Relaxed structures: Fm-3m Pt(100) on P4/mmm TaRu(101)

10 cells of Pt(100) on 6 of TaRu(101), with [021] along [10-1]; the film is strained by +3.7% and +3.3% in the plane and −6.0% along its normal. The learned potential PET-MAD placed the film on the substrate, for up to three pairs of terminations. DFT then relaxed up to 6 Å on each side of the interface, with the rest of the substrate held and the rest of the film rigid, and the same atoms of each slab alone.

The interface (Pt60Ru36Ta36), relaxed in r2SCAN+rVV10:
132
Lattice="0 9.0917 0 -9.1255 0 0 0 0 35.84" pbc="T T F"
Ta -6.083 3.039 6.512
Ta -3.041 3.039 6.512
Ta 0.001 3.039 6.512
Ta -6.083 7.585 6.512
Ta -3.041 7.585 6.512
Ta 0.001 7.585 6.512
Ru -7.602 0.77 6.723
Ru -4.56 0.77 6.723
Ru -1.518 0.77 6.723
Ru -7.602 5.316 6.723
Ru -4.56 5.316 6.723
Ru -1.518 5.316 6.723
Ta -6.084 0.764 8.763
Ta -3.042 0.764 8.763
Ta 0 0.764 8.763
Ru -7.606 3.041 8.776
Ru -4.564 3.041 8.776
Ru -1.523 3.041 8.776
Ta -6.084 5.31 8.763
Ta -3.042 5.31 8.763
Ta 0 5.31 8.763
Ru -7.606 7.587 8.776
Ru -4.564 7.587 8.776
Ru -1.523 7.587 8.776
Ru -7.605 0.712 11.042
Ru -4.563 0.712 11.042
Ru -1.521 0.712 11.042
Ta -6.084 2.985 11.042
Ta -3.042 2.985 11.042
Ta 0 2.985 11.042
Ru -7.605 5.258 11.042
Ru -4.563 5.258 11.042
Ru -1.521 5.258 11.042
Ta -6.084 7.531 11.042
Ta -3.042 7.531 11.042
Ta 0 7.531 11.042
Ru -7.604 2.864 13.162
Ru -4.573 2.884 13.162
Ru -1.516 7.446 13.171
Ta -8.938 0.445 13.341
Ta -6.076 0.408 13.334
Ta -3.198 0.44 13.33
Ta -6.101 5.025 13.319
Ta -2.924 5.005 13.318
Ta -0.143 4.989 13.332
Ru -1.506 2.57 13.368
Ru -7.595 7.144 13.415
Ru -4.569 7.14 13.391
Ta -6.12 2.427 15.395
Ru -1.481 0.257 15.518
Ta -3.077 2.51 15.479
Ru -7.656 4.804 15.54
Ru -4.592 4.831 15.541
Ta -0.048 7.049 15.548
Ta -9.096 2.5 15.556
Ta -3.006 7.018 15.558
Ru -7.566 0.138 15.742
Ru -4.544 0.104 15.667
Ru -1.569 4.689 15.711
Ta -6.063 7.077 15.662
Ru -4.604 2.518 17.436
Ru -1.506 2.426 17.585
Ru -7.611 2.536 17.559
Ru -1.548 7.152 17.598
Ru -7.626 6.909 17.655
Ta -2.933 0.288 17.818
Ta -6.191 4.683 17.796
Ru -4.552 7.003 17.81
Ta -5.951 0.339 18.03
Ta -3.192 4.64 18.002
Ta -9.001 0.12 18.079
Ta -0.162 4.856 18.063
Pt -1.401 0.959 19.91
Pt -7.421 1.336 19.927
Pt -1.756 3.668 19.924
Pt -7.749 4.049 19.874
Pt -0.039 7.06 19.912
Pt -5.252 5.279 20.015
Pt -2.679 6.261 19.986
Pt -6.497 7.824 20.002
Pt -3.934 8.813 20.008
Pt -4.6 2.498 20.067
Pt -0.024 2.521 21.884
Pt -0.889 5.273 21.922
Pt -7.359 6.036 21.89
Pt -1.85 8.064 21.899
Pt -8.314 8.84 21.918
Pt -5.591 0.691 21.97
Pt -2.834 1.632 22.015
Pt -6.359 3.391 22.019
Pt -3.598 4.325 21.966
Pt -4.595 7.054 21.981
Pt -0.944 0.717 23.807
Pt -7.365 1.59 23.818
Pt -1.832 3.431 23.819
Pt -8.252 4.31 23.813
Pt -5.506 5.246 23.819
Pt -2.747 6.169 23.802
Pt -0.036 7.059 23.806
Pt -6.454 7.944 23.797
Pt -3.694 8.871 23.821
Pt -4.598 2.512 23.853
Pt -5.512 0.694 25.634
Pt -2.774 1.603 25.634
Pt -0.036 2.512 25.634
Pt -6.424 3.421 25.634
Pt -3.687 4.33 25.634
Pt -0.949 5.239 25.634
Pt -7.337 6.149 25.634
Pt -4.599 7.058 25.634
Pt -1.861 7.967 25.634
Pt -8.249 8.876 25.634
Pt -0.946 0.694 27.481
Pt -7.334 1.603 27.481
Pt -4.596 2.512 27.481
Pt -1.859 3.421 27.481
Pt -8.247 4.33 27.481
Pt -5.509 5.24 27.481
Pt -2.771 6.149 27.481
Pt -0.034 7.058 27.481
Pt -6.422 7.967 27.481
Pt -3.684 8.876 27.481
Pt -5.509 0.696 29.28
Pt -2.771 1.605 29.28
Pt -0.034 2.514 29.28
Pt -6.421 3.423 29.28
Pt -3.684 4.333 29.28
Pt -0.946 5.242 29.28
Pt -7.334 6.151 29.28
Pt -4.596 7.06 29.28
Pt -1.859 7.969 29.28
Pt -8.247 8.878 29.28

The strained slab of Fm-3m Pt(100) alone (Pt60), relaxed in r2SCAN+rVV10:
60
Lattice="0 9.0917 0 -9.1255 0 0 0 0 22.4" pbc="T T F"
Pt -0.958 0.745 6.662
Pt -7.346 1.655 6.662
Pt -4.609 2.564 6.662
Pt -1.871 3.473 6.662
Pt -8.259 4.382 6.662
Pt -5.521 5.291 6.662
Pt -2.783 6.2 6.662
Pt -0.046 7.11 6.662
Pt -6.434 8.019 6.662
Pt -3.696 8.928 6.662
Pt -5.521 0.745 8.463
Pt -2.784 1.654 8.463
Pt -0.046 2.563 8.463
Pt -6.434 3.473 8.463
Pt -3.696 4.382 8.463
Pt -0.959 5.291 8.463
Pt -7.347 6.2 8.463
Pt -4.609 7.109 8.463
Pt -1.871 8.018 8.463
Pt -8.259 8.928 8.463
Pt -0.959 0.745 10.291
Pt -7.347 1.654 10.291
Pt -4.609 2.563 10.291
Pt -1.872 3.472 10.291
Pt -8.26 4.382 10.291
Pt -5.522 5.291 10.291
Pt -2.784 6.2 10.291
Pt -0.047 7.109 10.291
Pt -6.434 8.018 10.291
Pt -3.697 8.927 10.291
Pt -5.522 0.745 12.125
Pt -2.784 1.654 12.125
Pt -0.047 2.563 12.125
Pt -6.435 3.472 12.125
Pt -3.697 4.381 12.125
Pt -0.959 5.291 12.125
Pt -7.347 6.2 12.125
Pt -4.609 7.109 12.125
Pt -1.872 8.018 12.125
Pt -8.26 8.927 12.125
Pt -0.957 0.745 13.973
Pt -7.345 1.654 13.973
Pt -4.607 2.563 13.973
Pt -1.869 3.473 13.973
Pt -8.257 4.382 13.973
Pt -5.519 5.291 13.973
Pt -2.782 6.2 13.973
Pt -0.044 7.109 13.973
Pt -6.432 8.018 13.973
Pt -3.694 8.928 13.973
Pt -5.519 0.747 15.772
Pt -2.782 1.656 15.772
Pt -0.044 2.566 15.772
Pt -6.432 3.475 15.772
Pt -3.694 4.384 15.772
Pt -0.957 5.293 15.772
Pt -7.344 6.202 15.772
Pt -4.607 7.111 15.772
Pt -1.869 8.021 15.772
Pt -8.257 8.93 15.772
